Relaxed structures from a DFT study of an adlayer of Me-amd on Al/Sc-terminated Al3Sc(111)

They can include metastable forms and reference structures, such as a clean host or a free molecule. Learned potentials proposed many of the starting structures, and made any amorphous part.

A slab (Al84C8H18N4Sc28), relaxed in rev-vdW-DF2 with the first 56 atoms held:
142
Lattice="15.3199 0 0 -7.66 13.2674 0 0 0 27.5" pbc="T T F"
Sc 0 0 6
Al 7.66 0 6
Al 2.736 0.948 6
Al 10.396 0.948 6
Sc 5.471 1.895 6
Al 13.131 1.895 6
Al 0.547 2.843 6
Al 8.207 2.843 6
Al 3.283 3.791 6
Sc 10.943 3.791 6
Al -1.641 4.738 6
Al 6.019 4.738 6
Sc 1.094 5.686 6
Al 8.754 5.686 6
Al -3.83 6.634 6
Al 3.83 6.634 6
Al -1.094 7.581 6
Sc 6.566 7.581 6
Al 1.641 8.529 6
Al 9.301 8.529 6
Sc -3.283 9.477 6
Al 4.377 9.477 6
Al -0.547 10.424 6
Al 7.113 10.424 6
Al -5.471 11.372 6
Sc 2.189 11.372 6
Al -2.736 12.32 6
Al 4.924 12.32 6
Al 6.019 0.316 8.364
Al 13.678 0.316 8.364
Al 1.094 1.264 8.364
Sc 8.754 1.264 8.364
Al 3.83 2.211 8.364
Al 11.49 2.211 8.364
Sc -1.094 3.159 8.364
Al 6.566 3.159 8.364
Al 1.641 4.107 8.364
Al 9.301 4.107 8.364
Sc 4.377 5.054 8.364
Al 12.037 5.054 8.364
Al -0.547 6.002 8.364
Al 7.113 6.002 8.364
Al 2.189 6.95 8.364
Sc 9.848 6.95 8.364
Al -2.736 7.897 8.364
Al 4.924 7.897 8.364
Sc 0 8.845 8.364
Al 7.66 8.845 8.364
Al -4.924 9.793 8.364
Al 2.736 9.793 8.364
Al -2.189 10.74 8.364
Sc 5.471 10.74 8.364
Al 0.547 11.688 8.364
Al 8.207 11.688 8.364
Sc -4.377 12.636 8.364
Al 3.283 12.636 8.364
Al 4.37 0.644 10.711
Sc 2.187 2.535 10.73
Al 4.899 3.502 10.714
Al -0.037 4.377 10.743
Al 2.725 5.368 10.717
Sc -2.188 6.299 10.697
Al 0.534 7.282 10.741
Al 8.199 7.268 10.746
Al 1.099 10.093 10.749
Sc 8.789 10.12 10.731
Al 3.859 11.068 10.745
Al -5.989 12.978 10.737
Sc 12.039 0.614 10.768
Al -0.566 1.603 10.755
Al 7.142 1.585 10.758
Al 9.824 2.501 10.783
Al 12.611 3.455 10.771
Sc 7.639 4.426 10.755
Al 10.394 5.396 10.752
Al 5.436 6.287 10.841
Al -4.367 8.195 10.78
Sc 3.285 8.238 10.797
Al -1.602 9.155 10.825
Al 6.013 9.204 10.831
Al -3.839 11.112 10.845
Sc -1.083 11.992 10.776
Al 6.578 11.996 10.758
Al 1.624 12.991 10.771
Sc 0.002 0.038 13.038
Sc 5.47 1.958 12.996
Sc 1.041 5.646 13.007
Sc 2.194 11.394 13.042
Sc 10.965 3.776 13.059
Al 8.906 5.695 13.087
Al 3.667 6.571 13.129
Al -1.076 7.474 13.133
Al 9.286 8.393 13.07
Al 7.222 10.525 13.149
Al -2.72 12.505 13.126
Al 7.684 0.063 13.243
Al 2.744 0.96 13.185
Al 3.269 3.812 13.188
Al 11.502 6.611 13.246
Sc 6.533 7.583 13.184
Al 1.534 8.557 13.23
Sc -3.265 9.492 13.19
Al 10.373 0.963 13.314
Al 13.141 1.895 13.298
Al 0.524 2.846 13.253
Al 8.194 2.852 13.277
Al -1.642 4.689 13.26
Al 4.947 12.246 13.278
Al 5.964 4.686 13.367
Al 4.314 9.512 13.41
Al -0.5 10.478 13.394
Al -5.493 11.485 13.359
N 6.061 6.084 14.726
N -1.897 10.262 14.748
N -4.342 10.677 14.712
C 4.836 6.956 14.819
N 5.204 8.409 14.754
C -2.975 11.303 14.811
H 7.66 5.133 15.712
H 9.345 9.781 15.693
H -0.726 8.848 15.781
H 5.831 10.134 15.788
C -4.972 10.166 15.942
H 3.646 5.555 15.975
C 6.811 5.793 15.959
C 3.95 6.612 16.014
H 3.041 7.234 16.008
C 5.649 9.068 15.995
C -1.534 9.566 15.995
C -2.836 12.24 16.009
H -1.845 12.722 16.006
H -3.603 13.029 15.97
H 7.23 6.696 16.432
H 6.59 8.648 16.389
H -2.371 8.993 16.424
H -4.411 9.336 16.399
H 6.189 5.265 16.703
H -5.101 10.961 16.698
H 4.883 9.009 16.786
H -1.162 10.268 16.761
H 4.47 6.78 16.974
H -2.949 11.704 16.968

A slab (Al84C8H18N4Sc28), relaxed in rev-vdW-DF2 with the first 56 atoms held:
142
Lattice="15.3199 0 0 -7.66 13.2674 0 0 0 27.5" pbc="T T F"
Sc 0 0 6
Al 7.66 0 6
Al 2.736 0.948 6
Al 10.396 0.948 6
Sc 5.471 1.895 6
Al 13.131 1.895 6
Al 0.547 2.843 6
Al 8.207 2.843 6
Al 3.283 3.791 6
Sc 10.943 3.791 6
Al -1.641 4.738 6
Al 6.019 4.738 6
Sc 1.094 5.686 6
Al 8.754 5.686 6
Al -3.83 6.634 6
Al 3.83 6.634 6
Al -1.094 7.581 6
Sc 6.566 7.581 6
Al 1.641 8.529 6
Al 9.301 8.529 6
Sc -3.283 9.477 6
Al 4.377 9.477 6
Al -0.547 10.424 6
Al 7.113 10.424 6
Al -5.471 11.372 6
Sc 2.189 11.372 6
Al -2.736 12.32 6
Al 4.924 12.32 6
Al 6.019 0.316 8.364
Al 13.678 0.316 8.364
Al 1.094 1.264 8.364
Sc 8.754 1.264 8.364
Al 3.83 2.211 8.364
Al 11.49 2.211 8.364
Sc -1.094 3.159 8.364
Al 6.566 3.159 8.364
Al 1.641 4.107 8.364
Al 9.301 4.107 8.364
Sc 4.377 5.054 8.364
Al 12.037 5.054 8.364
Al -0.547 6.002 8.364
Al 7.113 6.002 8.364
Al 2.189 6.95 8.364
Sc 9.848 6.95 8.364
Al -2.736 7.897 8.364
Al 4.924 7.897 8.364
Sc 0 8.845 8.364
Al 7.66 8.845 8.364
Al -4.924 9.793 8.364
Al 2.736 9.793 8.364
Al -2.189 10.74 8.364
Sc 5.471 10.74 8.364
Al 0.547 11.688 8.364
Al 8.207 11.688 8.364
Sc -4.377 12.636 8.364
Al 3.283 12.636 8.364
Al -0.554 1.601 10.733
Sc 2.183 2.525 10.725
Al 4.903 3.477 10.741
Al 2.729 5.348 10.72
Al 10.408 5.383 10.738
Sc -2.18 6.318 10.722
Sc 8.775 10.116 10.7
Sc -1.098 12.011 10.715
Al 6.589 11.992 10.73
Al -5.956 12.951 10.746
Al 4.358 0.607 10.759
Sc 12.049 0.591 10.842
Al 7.147 1.583 10.784
Al 9.825 2.5 10.772
Al 12.613 3.463 10.763
Al -0.04 4.387 10.754
Sc 7.651 4.434 10.761
Al 5.442 6.27 10.843
Al 0.534 7.3 10.757
Al 8.215 7.278 10.763
Al -4.4 8.176 10.792
Sc 3.3 8.22 10.753
Al -1.605 9.157 10.771
Al 6.017 9.194 10.827
Al 1.093 10.103 10.807
Al -3.832 11.085 10.767
Al 3.813 11.056 10.788
Al 1.628 12.967 10.804
Sc 0.044 0.039 12.989
Sc 5.449 1.887 13.046
Sc 1.03 5.659 13.018
Sc 10.965 3.802 13.057
Al 8.932 5.75 13.08
Al 3.674 6.551 13.102
Sc -3.276 9.488 13.06
Al 7.195 10.522 13.111
Al 7.628 0.054 13.227
Al 10.296 1.028 13.198
Al 13.189 1.963 13.191
Al 3.269 3.798 13.189
Sc 6.584 7.576 13.174
Al 1.578 8.49 13.161
Al 9.341 8.547 13.242
Al -0.59 10.385 13.158
Al 2.741 0.932 13.254
Al 0.544 2.846 13.254
Al 8.173 2.863 13.275
Al -1.647 4.725 13.275
Al -3.802 6.652 13.281
Al -1.092 7.601 13.268
Al 4.396 9.473 13.275
Al -5.439 11.41 13.252
Sc 2.178 11.386 13.315
Al -2.753 12.334 13.275
Al 5.96 4.662 13.353
Al 5.003 12.26 13.421
N 6.045 6.07 14.698
N 5.183 8.388 14.706
C 4.815 6.936 14.793
H 14.319 0.311 15.384
N 2.747 11.576 15.418
N 4.857 12.502 15.362
H 0.808 10.774 15.5
H 7.633 5.105 15.69
H 5.895 10.085 15.721
C 6.819 5.811 15.925
H 3.651 5.546 15.985
C 3.944 6.607 16.002
H 3.026 7.217 15.985
C 5.551 9.067 15.959
C 3.809 12.051 16.068
C 6.008 13.03 16.089
C 1.604 11.096 16.196
H 7.292 6.719 16.335
H 6.369 8.559 16.494
H 4.689 9.15 16.647
H 6.615 12.239 16.564
H 6.199 5.35 16.713
H 1.851 10.213 16.813
H 1.164 11.882 16.833
H 13.379 0.499 16.857
H 4.463 6.802 16.958
C 3.861 12.101 17.574
H 4.838 11.763 17.944
H 3.722 13.138 17.922
H 3.085 11.485 18.036

A slab (Al84C12H27N6Sc28), relaxed in rev-vdW-DF2 with the first 56 atoms held:
157
Lattice="15.3199 0 0 -7.66 13.2674 0 0 0 27.5" pbc="T T F"
Sc 0 0 6
Al 7.66 0 6
Al 2.736 0.948 6
Al 10.396 0.948 6
Sc 5.471 1.895 6
Al 13.131 1.895 6
Al 0.547 2.843 6
Al 8.207 2.843 6
Al 3.283 3.791 6
Sc 10.943 3.791 6
Al -1.641 4.738 6
Al 6.019 4.738 6
Sc 1.094 5.686 6
Al 8.754 5.686 6
Al -3.83 6.634 6
Al 3.83 6.634 6
Al -1.094 7.581 6
Sc 6.566 7.581 6
Al 1.641 8.529 6
Al 9.301 8.529 6
Sc -3.283 9.477 6
Al 4.377 9.477 6
Al -0.547 10.424 6
Al 7.113 10.424 6
Al -5.471 11.372 6
Sc 2.189 11.372 6
Al -2.736 12.32 6
Al 4.924 12.32 6
Al 6.019 0.316 8.364
Al 13.678 0.316 8.364
Al 1.094 1.264 8.364
Sc 8.754 1.264 8.364
Al 3.83 2.211 8.364
Al 11.49 2.211 8.364
Sc -1.094 3.159 8.364
Al 6.566 3.159 8.364
Al 1.641 4.107 8.364
Al 9.301 4.107 8.364
Sc 4.377 5.054 8.364
Al 12.037 5.054 8.364
Al -0.547 6.002 8.364
Al 7.113 6.002 8.364
Al 2.189 6.95 8.364
Sc 9.848 6.95 8.364
Al -2.736 7.897 8.364
Al 4.924 7.897 8.364
Sc 0 8.845 8.364
Al 7.66 8.845 8.364
Al -4.924 9.793 8.364
Al 2.736 9.793 8.364
Al -2.189 10.74 8.364
Sc 5.471 10.74 8.364
Al 0.547 11.688 8.364
Al 8.207 11.688 8.364
Sc -4.377 12.636 8.364
Al 3.283 12.636 8.364
Sc -2.189 6.319 10.639
Al 4.346 0.635 10.685
Al -0.549 1.576 10.704
Al 7.132 1.554 10.686
Al 4.942 3.5 10.683
Al 12.564 3.497 10.747
Al 5.484 6.3 10.739
Al 0.542 7.238 10.744
Al 8.213 7.271 10.708
Al -4.349 8.222 10.748
Al 1.099 10.106 10.709
Al -6.003 12.971 10.742
Al 1.621 12.953 10.737
Sc 12.043 0.644 10.809
Sc 2.179 2.545 10.77
Al 9.83 2.479 10.832
Al -0.034 4.375 10.824
Sc 7.682 4.426 10.769
Al 2.794 5.38 10.835
Al 10.37 5.428 10.823
Sc 3.273 8.214 10.811
Al -1.58 9.157 10.82
Al 6.001 9.195 10.774
Sc 8.763 10.099 10.809
Al -3.861 11.1 10.83
Al 3.871 11.058 10.777
Sc -1.102 11.988 10.769
Al 6.548 11.972 10.776
Sc 5.474 1.898 12.926
Sc 0.001 0.002 13.036
Sc 6.568 7.585 13.036
Sc 2.193 11.373 13.037
Al 13.347 2.001 13.098
Al 8.081 2.766 13.105
Al 3.42 3.725 13.108
Al -1.728 4.786 13.107
Al -3.749 6.692 13.11
Al -1.082 7.492 13.101
Al 9.283 8.3 13.105
Al 1.453 8.664 13.103
Al -2.737 12.476 13.107
Al 7.681 0.032 13.176
Al 2.75 0.92 13.178
Sc 10.908 3.784 13.175
Al 5.987 4.747 13.179
Sc 1.125 5.662 13.176
Sc -3.27 9.518 13.175
Al 4.409 9.484 13.326
Al 7.104 10.447 13.329
Al 4.913 12.3 13.321
Al 10.366 0.864 13.381
Al 0.609 2.78 13.397
Al 8.672 5.67 13.394
Al 3.919 6.652 13.38
Al -0.522 10.505 13.383
Al -5.53 11.444 13.387
N 10.453 2.28 14.722
N 2.654 6.019 14.726
N -1.898 10.261 14.749
N -4.344 10.665 14.725
C 9.225 3.145 14.814
N 1.08 4.103 14.752
C 2.517 4.522 14.816
N 9.579 4.6 14.753
C -2.98 11.294 14.814
H 12.058 1.337 15.709
H 2.66 7.879 15.714
H 9.36 9.747 15.717
H -0.73 3.771 15.773
H 10.202 6.33 15.777
H -0.712 8.851 15.767
C 11.227 2.022 15.948
H 8.044 1.727 15.957
H 3.195 2.827 15.99
C 8.332 2.789 16
H 7.415 3.398 15.985
C 3.268 3.926 16.004
C 0.288 4.13 15.994
H 4.334 4.203 15.962
C 9.985 5.272 15.999
C 2.503 6.815 15.956
C -1.518 9.568 15.992
C -4.952 10.127 15.954
C -2.838 12.243 16.002
H -1.851 12.731 15.986
H -3.612 13.026 15.961
H 11.671 2.936 16.375
H 10.898 4.84 16.441
H 0.189 5.144 16.416
H 1.5 6.727 16.404
H -2.349 8.993 16.433
H -4.382 9.287 16.384
H 10.614 1.535 16.727
H 3.251 6.537 16.72
H -5.067 10.904 16.73
H 0.717 3.469 16.767
H 9.183 5.247 16.758
H -1.137 10.272 16.753
H 8.84 2.966 16.965
H 2.862 4.28 16.969
H -2.939 11.713 16.966

A slab (Al84C12H27N6Sc28), relaxed in rev-vdW-DF2 with the first 56 atoms held:
157
Lattice="15.3199 0 0 -7.66 13.2674 0 0 0 27.5" pbc="T T F"
Sc 0 0 6
Al 7.66 0 6
Al 2.736 0.948 6
Al 10.396 0.948 6
Sc 5.471 1.895 6
Al 13.131 1.895 6
Al 0.547 2.843 6
Al 8.207 2.843 6
Al 3.283 3.791 6
Sc 10.943 3.791 6
Al -1.641 4.738 6
Al 6.019 4.738 6
Sc 1.094 5.686 6
Al 8.754 5.686 6
Al -3.83 6.634 6
Al 3.83 6.634 6
Al -1.094 7.581 6
Sc 6.566 7.581 6
Al 1.641 8.529 6
Al 9.301 8.529 6
Sc -3.283 9.477 6
Al 4.377 9.477 6
Al -0.547 10.424 6
Al 7.113 10.424 6
Al -5.471 11.372 6
Sc 2.189 11.372 6
Al -2.736 12.32 6
Al 4.924 12.32 6
Al 6.019 0.316 8.364
Al 13.678 0.316 8.364
Al 1.094 1.264 8.364
Sc 8.754 1.264 8.364
Al 3.83 2.211 8.364
Al 11.49 2.211 8.364
Sc -1.094 3.159 8.364
Al 6.566 3.159 8.364
Al 1.641 4.107 8.364
Al 9.301 4.107 8.364
Sc 4.377 5.054 8.364
Al 12.037 5.054 8.364
Al -0.547 6.002 8.364
Al 7.113 6.002 8.364
Al 2.189 6.95 8.364
Sc 9.848 6.95 8.364
Al -2.736 7.897 8.364
Al 4.924 7.897 8.364
Sc 0 8.845 8.364
Al 7.66 8.845 8.364
Al -4.924 9.793 8.364
Al 2.736 9.793 8.364
Al -2.189 10.74 8.364
Sc 5.471 10.74 8.364
Al 0.547 11.688 8.364
Al 8.207 11.688 8.364
Sc -4.377 12.636 8.364
Al 3.283 12.636 8.364
Al 4.397 0.608 10.711
Al 9.824 2.513 10.747
Al 4.896 3.475 10.716
Al 12.581 3.5 10.74
Al -0.04 4.422 10.717
Al 2.72 5.357 10.696
Al 10.377 5.376 10.703
Al 0.55 7.303 10.712
Al 8.158 7.27 10.72
Sc 8.8 10.118 10.734
Al 3.831 11.059 10.698
Sc -1.062 12.014 10.701
Al -6.045 12.963 10.735
Al 1.633 12.993 10.743
Sc 12.049 0.626 10.81
Al 7.159 1.591 10.765
Sc 2.167 2.507 10.799
Sc 7.637 4.435 10.763
Sc -2.193 6.329 10.784
Al 5.42 6.264 10.823
Al -4.404 8.161 10.847
Sc 3.307 8.231 10.759
Al -1.638 9.184 10.758
Al 6.01 9.225 10.83
Al 1.072 10.073 10.778
Al -3.83 11.116 10.828
Al 6.615 12.014 10.773
Al -0.579 1.633 10.893
Al 2.864 0.742 13.044
Sc 5.473 1.896 13.013
Sc 10.92 3.801 13.021
Sc 1.052 5.695 12.975
Al 8.877 5.739 13.041
Sc 2.19 11.4 13.019
Al 4.935 12.082 13.046
Al 3.283 3.842 13.109
Al 3.671 6.568 13.09
Al -0.936 7.668 13.078
Al 9.172 8.481 13.099
Al 7.193 10.497 13.14
Al 10.319 1.01 13.191
Sc 6.474 7.558 13.176
Al 1.627 8.555 13.241
Sc -3.277 9.498 13.176
Al -2.592 12.378 13.154
Al 7.69 0.041 13.3
Sc -0.023 0.092 13.259
Al 13.065 2.001 13.307
Al 8.166 2.855 13.286
Al 0.505 2.971 13.294
Al -1.676 4.729 13.279
Al -0.499 10.443 13.263
Al 5.962 4.652 13.357
Al 11.479 6.573 13.373
Al 4.287 9.47 13.398
Al -5.526 11.389 13.374
N 6.029 6.052 14.727
N -3.767 7.988 14.714
N -4.635 10.307 14.741
C 4.802 6.919 14.81
N 5.167 8.373 14.768
C -4.994 8.851 14.804
N 13.756 1 14.988
N 0.619 1.82 14.992
H 11.742 0.45 15.248
H 2.503 2.719 15.253
C -0.378 1.162 15.623
H 7.648 5.154 15.731
H -2.168 7.043 15.707
C 12.68 0.422 15.816
C 1.817 2.072 15.814
H 5.869 10.055 15.815
H -3.968 12.016 15.77
H 3.6 5.499 15.928
C -2.989 7.742 15.94
C 6.735 5.722 15.975
C 3.896 6.559 15.984
H 2.982 7.173 15.968
H 9.165 7.44 15.965
C 9.445 8.503 15.999
C 5.508 9.036 16.035
H 8.527 9.11 15.984
C -4.275 10.982 15.997
H 2.364 1.147 16.06
H 5.211 12.637 16.081
H -2.525 8.656 16.346
H 7.045 6.615 16.54
H -3.429 10.502 16.515
H 6.12 5.088 16.64
H 6.308 8.518 16.587
H 12.532 1.017 16.732
H 1.545 2.601 16.742
H -3.603 7.277 16.732
H 4.631 9.125 16.703
H -5.13 11.027 16.698
C -0.16 0.611 17.009
H 4.4 6.722 16.954
H 9.957 8.688 16.962
H 0.87 0.26 17.14
H 6.828 13.045 17.23
H -0.341 1.399 17.762

A slab (Al84C12H27N6Sc28), relaxed in rev-vdW-DF2 with the first 56 atoms held:
157
Lattice="15.3199 0 0 -7.66 13.2674 0 0 0 27.5" pbc="T T F"
Sc 0 0 6
Al 7.66 0 6
Al 2.736 0.948 6
Al 10.396 0.948 6
Sc 5.471 1.895 6
Al 13.131 1.895 6
Al 0.547 2.843 6
Al 8.207 2.843 6
Al 3.283 3.791 6
Sc 10.943 3.791 6
Al -1.641 4.738 6
Al 6.019 4.738 6
Sc 1.094 5.686 6
Al 8.754 5.686 6
Al -3.83 6.634 6
Al 3.83 6.634 6
Al -1.094 7.581 6
Sc 6.566 7.581 6
Al 1.641 8.529 6
Al 9.301 8.529 6
Sc -3.283 9.477 6
Al 4.377 9.477 6
Al -0.547 10.424 6
Al 7.113 10.424 6
Al -5.471 11.372 6
Sc 2.189 11.372 6
Al -2.736 12.32 6
Al 4.924 12.32 6
Al 6.019 0.316 8.364
Al 13.678 0.316 8.364
Al 1.094 1.264 8.364
Sc 8.754 1.264 8.364
Al 3.83 2.211 8.364
Al 11.49 2.211 8.364
Sc -1.094 3.159 8.364
Al 6.566 3.159 8.364
Al 1.641 4.107 8.364
Al 9.301 4.107 8.364
Sc 4.377 5.054 8.364
Al 12.037 5.054 8.364
Al -0.547 6.002 8.364
Al 7.113 6.002 8.364
Al 2.189 6.95 8.364
Sc 9.848 6.95 8.364
Al -2.736 7.897 8.364
Al 4.924 7.897 8.364
Sc 0 8.845 8.364
Al 7.66 8.845 8.364
Al -4.924 9.793 8.364
Al 2.736 9.793 8.364
Al -2.189 10.74 8.364
Sc 5.471 10.74 8.364
Al 0.547 11.688 8.364
Al 8.207 11.688 8.364
Sc -4.377 12.636 8.364
Al 3.283 12.636 8.364
Al 4.349 0.642 10.695
Al -0.548 1.6 10.717
Al 7.112 1.565 10.705
Sc 2.197 2.535 10.733
Al 4.913 3.53 10.721
Sc -2.175 6.301 10.662
Al 0.545 7.28 10.75
Al 8.2 7.267 10.711
Al -4.346 8.21 10.744
Sc 3.276 8.216 10.747
Al -5.987 12.965 10.718
Al 12.581 3.471 10.773
Al -0.026 4.374 10.787
Sc 7.672 4.433 10.754
Al 2.769 5.375 10.771
Al 10.378 5.42 10.826
Al 5.456 6.299 10.762
Al -1.597 9.149 10.802
Al 6.004 9.204 10.77
Al 1.11 10.097 10.759
Sc 8.774 10.095 10.781
Al 3.837 11.044 10.811
Al -3.855 11.1 10.825
Sc -1.102 11.982 10.758
Al 6.579 11.978 10.753
Al 1.619 12.928 10.766
Sc 12.031 0.6 10.883
Al 9.819 2.473 10.854
Sc 0.051 0.034 12.992
Sc 5.397 1.957 12.966
Sc 1.115 5.688 13.049
Sc 6.547 7.584 13.037
Al 7.625 0.082 13.099
Al 13.336 1.986 13.1
Al 8.038 2.801 13.104
Al -3.736 6.685 13.114
Al -1.052 7.49 13.098
Al 9.277 8.306 13.088
Al -2.729 12.493 13.102
Al 2.737 0.951 13.198
Sc 10.933 3.83 13.186
Al -1.598 4.747 13.248
Al 5.948 4.767 13.219
Al 1.56 8.543 13.225
Sc -3.282 9.501 13.152
Al 4.421 9.475 13.205
Al 7.143 10.462 13.232
Al 10.303 0.961 13.293
Al 0.592 2.871 13.291
Al 3.278 3.837 13.274
Al 3.827 6.645 13.291
Al -0.563 10.397 13.251
Sc 2.187 11.388 13.281
Al 8.662 5.679 13.359
Al -5.506 11.456 13.357
Al 4.989 12.316 13.443
N 10.395 2.299 14.701
N 9.541 4.617 14.74
N -1.873 10.274 14.704
N -4.319 10.677 14.705
C 9.171 3.166 14.81
C -2.951 11.309 14.796
N 2.689 11.698 15.405
N 4.906 12.33 15.394
H 0.617 11.387 15.478
H 6.797 13.232 15.494
H 12.08 1.496 15.666
H -0.67 8.875 15.725
H 9.409 9.722 15.7
H 10.105 6.371 15.756
C 11.191 2.092 15.919
C -1.564 9.491 15.913
C -4.948 10.2 15.948
H 8.01 1.752 15.97
C 8.303 2.813 16.016
H 7.385 3.422 16.021
C 9.89 5.315 15.989
C -2.804 12.232 16.004
H -1.811 12.709 15.999
H -3.565 13.027 15.971
C 3.814 11.952 16.073
C 6.124 12.638 16.138
H -2.376 8.798 16.196
C 1.473 11.439 16.174
H 11.546 3.037 16.36
H 6.675 11.732 16.448
H 10.788 4.904 16.479
H -4.338 9.451 16.478
H -5.16 11.03 16.647
H 10.623 1.542 16.693
H 9.058 5.296 16.714
H 1.503 10.475 16.712
H -1.349 10.143 16.778
H 1.244 12.25 16.889
H 8.828 2.982 16.974
H -2.92 11.694 16.962
H 5.928 13.259 17.027
C 3.889 11.821 17.574
H 4.822 11.322 17.869
H 3.051 11.246 17.978
H 3.884 12.813 18.056

A slab (Al84C12H27N6Sc28), relaxed in rev-vdW-DF2 with the first 56 atoms held:
157
Lattice="15.3199 0 0 -7.66 13.2674 0 0 0 27.5" pbc="T T F"
Sc 0 0 6
Al 7.66 0 6
Al 2.736 0.948 6
Al 10.396 0.948 6
Sc 5.471 1.895 6
Al 13.131 1.895 6
Al 0.547 2.843 6
Al 8.207 2.843 6
Al 3.283 3.791 6
Sc 10.943 3.791 6
Al -1.641 4.738 6
Al 6.019 4.738 6
Sc 1.094 5.686 6
Al 8.754 5.686 6
Al -3.83 6.634 6
Al 3.83 6.634 6
Al -1.094 7.581 6
Sc 6.566 7.581 6
Al 1.641 8.529 6
Al 9.301 8.529 6
Sc -3.283 9.477 6
Al 4.377 9.477 6
Al -0.547 10.424 6
Al 7.113 10.424 6
Al -5.471 11.372 6
Sc 2.189 11.372 6
Al -2.736 12.32 6
Al 4.924 12.32 6
Al 6.019 0.316 8.364
Al 13.678 0.316 8.364
Al 1.094 1.264 8.364
Sc 8.754 1.264 8.364
Al 3.83 2.211 8.364
Al 11.49 2.211 8.364
Sc -1.094 3.159 8.364
Al 6.566 3.159 8.364
Al 1.641 4.107 8.364
Al 9.301 4.107 8.364
Sc 4.377 5.054 8.364
Al 12.037 5.054 8.364
Al -0.547 6.002 8.364
Al 7.113 6.002 8.364
Al 2.189 6.95 8.364
Sc 9.848 6.95 8.364
Al -2.736 7.897 8.364
Al 4.924 7.897 8.364
Sc 0 8.845 8.364
Al 7.66 8.845 8.364
Al -4.924 9.793 8.364
Al 2.736 9.793 8.364
Al -2.189 10.74 8.364
Sc 5.471 10.74 8.364
Al 0.547 11.688 8.364
Al 8.207 11.688 8.364
Sc -4.377 12.636 8.364
Al 3.283 12.636 8.364
Sc 12.038 0.634 10.733
Al -0.584 1.61 10.705
Sc 2.155 2.548 10.722
Al 9.842 2.48 10.709
Al 4.92 3.47 10.744
Al 12.581 3.476 10.707
Sc 7.661 4.385 10.726
Al 2.736 5.38 10.748
Al 10.379 5.375 10.741
Al -4.379 8.187 10.746
Sc 3.317 8.234 10.725
Al -1.611 9.174 10.747
Al 1.101 10.094 10.74
Al -3.851 11.074 10.743
Al 3.881 11.074 10.709
Al 6.569 12.014 10.706
Al 1.648 12.943 10.704
Al -6.006 12.966 10.742
Al 4.348 0.606 10.825
Al 7.162 1.556 10.841
Al -0.044 4.396 10.841
Sc -2.191 6.343 10.808
Al 5.48 6.317 10.75
Al 0.539 7.308 10.825
Al 8.248 7.255 10.827
Al 6.019 9.213 10.837
Sc 8.778 10.101 10.807
Sc -1.111 11.992 10.806
Sc -0.021 0.062 12.986
Sc 10.905 3.744 12.987
Sc -3.282 9.479 13.03
Sc 2.252 11.364 12.984
Al 2.603 1.014 13.149
Al 3.406 3.815 13.059
Al -1.812 4.673 13.143
Al 5.944 4.835 13.062
Al 8.772 5.55 13.148
Al 3.789 6.524 13.063
Al 7.143 10.611 13.144
Al 0.148 13.156 13.146
Al 10.394 0.932 13.194
Sc 5.498 1.859 13.184
Al 13.116 1.913 13.193
Sc 1.05 5.689 13.184
Sc 6.588 7.624 13.185
Al 1.759 8.615 13.152
Al -5.402 11.47 13.249
Al 4.943 12.329 13.188
Al 11.378 6.65 13.252
Al -0.503 10.325 13.253
Al 0.46 2.793 13.362
Al 8.295 2.8 13.359
Al -1.169 7.608 13.425
Al 9.357 8.585 13.416
Al 4.373 9.578 13.365
Al -2.712 12.239 13.428
N 7.03 2.215 14.727
N 0.592 4.183 14.726
N 5.515 8.776 14.729
N 5.445 0.308 14.763
C 6.885 0.72 14.829
C -0.632 5.055 14.829
N -0.269 6.508 14.765
N 7.958 8.362 14.763
C 6.881 9.401 14.83
H 2.194 3.221 15.691
H 7.061 4.083 15.694
H 3.882 7.871 15.699
H 9.138 6.951 15.792
H 0.362 8.233 15.797
H -4.026 13.262 15.793
C 7.625 0.131 16.028
C 4.644 0.383 15.998
H 8.694 0.394 15.986
C 6.909 3.021 15.953
H -1.816 3.649 15.986
C 1.353 3.886 15.95
C -1.511 4.706 16.028
H -2.42 5.327 16.029
C 0.193 7.163 16.001
C 8.298 7.633 15.998
C 4.88 8.266 15.955
C 7.02 10.338 16.027
H 8.013 10.814 16.027
H 6.256 11.131 15.985
H -0.12 12.301 16.029
H 4.527 1.415 16.37
H 5.917 2.941 16.425
H 1.783 4.786 16.419
H 1.144 6.749 16.376
H 7.463 7.018 16.375
H 5.444 7.443 16.423
H 7.675 2.749 16.7
H 0.736 3.362 16.701
H 4.737 9.063 16.706
H -0.559 7.092 16.806
H 8.615 8.32 16.802
H -2.579 13.037 16.805
H 7.221 0.505 16.986
H -0.986 4.87 16.986
H 6.9 9.803 16.986
